Relaxed crystal structures

KNiP3O9 (R3), relaxed in r2SCAN+U+rVV10:
{"group": "R3", "cell": {"a": 10.043, "c": 6.908}, "sites": [["K", "3a", 0, 0, 0], ["Ni", "3a", 0, 0, 0.4922], ["P", "9b", 0.1065, 0.7623, 0.3617], ["O", "9b", 0.0568, 0.7053, 0.5798], ["O", "9b", 0.0771, 0.8897, 0.3142], ["O", "9b", 0.1878, 0.0701, 0.669]]}

NiRe2O8 (P-3m1), relaxed in r2SCAN+U+rVV10:
{"group": "P-3m1", "cell": {"a": 5.67, "c": 5.986}, "sites": [["Ni", "1a", 0, 0, 0], ["Re", "2d", "1/3", "2/3", 0.2881], ["O", "2d", "1/3", "2/3", 0.5743], ["O", "6i", 0.167, 0.833, 0.1936]]}

NiTc2O8 (P-3m1), relaxed in r2SCAN+U+rVV10:
{"group": "P-3m1", "cell": {"a": 5.638, "c": 5.946}, "sites": [["Ni", "1a", 0, 0, 0], ["Tc", "2d", "1/3", "2/3", 0.2897], ["O", "2d", "1/3", "2/3", 0.5742], ["O", "6i", 0.1672, 0.8328, 0.1952]]}

NiTc2O8 (C2/m), relaxed in r2SCAN+U+rVV10:
{"group": "C2/m", "cell": {"a": 9.569, "b": 5.604, "c": 5.861, "beta": 91}, "sites": [["Ni", "2a", 0, 0, 0], ["Tc", "4i", 0.3435, 0, 0.7151], ["O", "4i", 0.1967, 0, 0.8798], ["O", "4i", 0.3014, 0, 0.4339], ["O", "8j", 0.056, 0.2521, 0.226]]}

NiCrO4 (Cmcm), relaxed in r2SCAN+U+rVV10:
{"group": "Cmcm", "cell": {"a": 5.462, "b": 8.153, "c": 6.112}, "sites": [["Ni", "4a", 0, 0, 0], ["Cr", "4c", 0, 0.3596, 0.25], ["O", "8f", 0, 0.2454, 0.0355], ["O", "8g", 0.2538, 0.4775, 0.25]]}

NiCr2O7 (Cmcm), relaxed in r2SCAN+U+rVV10:
{"group": "Cmcm", "cell": {"a": 5.489, "b": 8.593, "c": 12.544}, "sites": [["Ni", "4a", 0, 0, 0], ["Cr", "8f", 0, 0.3619, 0.1235], ["O", "4c", 0, 0.277, 0.25], ["O", "8f", 0, 0.2275, 0.035], ["O", "16h", 0.2401, 0.4694, 0.1103]]}

NiV2MoO9 (C2/m), relaxed in r2SCAN+U+rVV10:
{"group": "C2/m", "cell": {"a": 9.243, "b": 3.538, "c": 18.291, "beta": 94.15}, "sites": [["Ni", "4i", 0.1626, 0, 0.1625], ["V", "4i", 0.36, 0.5, 0.0488], ["V", "4i", 0.9656, 0.5, 0.278], ["Mo", "4i", 0.6946, 0.5, 0.3844], ["O", "4i", 0.2803, 0.5, 0.1277], ["O", "4i", 0.5403, 0.5, 0.0706], ["O", "4i", 0.1712, 0.5, 0.9783], ["O", "4i", 0.049, 0.5, 0.1996], ["O", "4i", 0.7883, 0.5, 0.2529], ["O", "4i", 0.1599, 0.5, 0.3486], ["O", "4i", 0.5003, 0.5, 0.3064], ["O", "4i", 0.639, 0.5, 0.4693], ["O", "4i", 0.8818, 0.5, 0.3934]]}

Ni2V4MoO15 (C2/m), relaxed in r2SCAN+U+rVV10:
{"group": "C2/m", "cell": {"a": 9.222, "b": 3.501, "c": 30.8, "beta": 100.03}, "sites": [["Ni", "4i", 0.1971, 0, 0.0984], ["Ni", "4i", 0.5909, 0, 0.2954], ["V", "4i", 0.3712, 0.5, 0.0298], ["V", "4i", 0.023, 0.5, 0.1669], ["V", "4i", 0.765, 0.5, 0.2267], ["V", "4i", 0.4175, 0.5, 0.365], ["Mo", "4i", 0.1701, 0.5, 0.4302], ["O", "4i", 0.3077, 0.5, 0.0775], ["O", "4i", 0.5559, 0.5, 0.0428], ["O", "4i", 0.166, 0.5, 0.9872], ["O", "4i", 0.0863, 0.5, 0.1193], ["O", "4i", 0.8382, 0.5, 0.1541], ["O", "4i", 0.2279, 0.5, 0.2096], ["O", "4i", 0.7012, 0.5, 0.2742], ["O", "4i", 0.9497, 0.5, 0.2399], ["O", "4i", 0.5598, 0.5, 0.184], ["O", "4i", 0.4849, 0.5, 0.3178], ["O", "4i", 0.2351, 0.5, 0.35], ["O", "4i", 0.628, 0.5, 0.4077], ["O", "4i", 0.9583, 0.5, 0.3828], ["O", "4i", 0.1319, 0.5, 0.4813], ["O", "4i", 0.3594, 0.5, 0.4355]]}

Ni2V4MoO15 (C2/m), relaxed in r2SCAN+U+rVV10:
{"group": "C2/m", "cell": {"a": 9.239, "b": 17.553, "c": 6.578, "beta": 112.69}, "sites": [["Ni", "4g", 0, 0.2024, 0], ["Ni", "4g", 0, 0.3959, 0], ["Mo", "4i", 0.3128, 0.5, 0.3558], ["V", "8j", 0.31, 0.102, 0.3363], ["V", "8j", 0.3116, 0.2971, 0.3487], ["O", "8j", 0.1642, 0.1168, 0.1039], ["O", "8j", 0.1535, 0.2986, 0.1115], ["O", "4i", 0.1508, 0.5, 0.103], ["O", "8j", 0.4726, 0.0992, 0.2798], ["O", "8j", 0.4692, 0.2995, 0.2831], ["O", "4i", 0.4773, 0.5, 0.2935], ["O", "8j", 0.1906, 0.1018, 0.557], ["O", "8j", 0.1833, 0.2991, 0.5557], ["O", "4i", 0.204, 0.5, 0.5881]]}

Ni2V4MoO15 (P-1), relaxed in r2SCAN+U+rVV10:
{"group": "P-1", "cell": {"a": 4.825, "b": 7.151, "c": 14.509, "alpha": 100.04, "beta": 88.78, "gamma": 95.1}, "sites": [["Ni", "2i", 0.038, 0.0335, 0.1998], ["Ni", "2i", 0.012, 0.0144, 0.4042], ["V", "2i", 0.1141, 0.6096, 0.266], ["V", "2i", 0.46, 0.7154, 0.4648], ["V", "2i", 0.4102, 0.6848, 0.6591], ["Mo", "2i", 0.4125, 0.6789, 0.8787], ["V", "2i", 0.4887, 0.7471, 0.0944], ["O", "2i", 0.2028, 0.8588, 0.0971], ["O", "2i", 0.1276, 0.8493, 0.2871], ["O", "2i", 0.171, 0.8402, 0.4829], ["O", "2i", 0.1489, 0.8269, 0.68], ["O", "2i", 0.1238, 0.8051, 0.8805], ["O", "2i", 0.2985, 0.5501, 0.1622], ["O", "2i", 0.2786, 0.5393, 0.3561], ["O", "2i", 0.3033, 0.5187, 0.5598], ["O", "2i", 0.2203, 0.5051, 0.7449], ["O", "2i", 0.2841, 0.4829, 0.9343], ["O", "2i", 0.6321, 0.8088, 0.5835], ["O", "2i", 0.6119, 0.7676, 0.7731], ["O", "2i", 0.6156, 0.8023, 0.9769], ["O", "2i", 0.6637, 0.8379, 0.403], ["O", "2i", 0.6822, 0.8714, 0.1762]]}
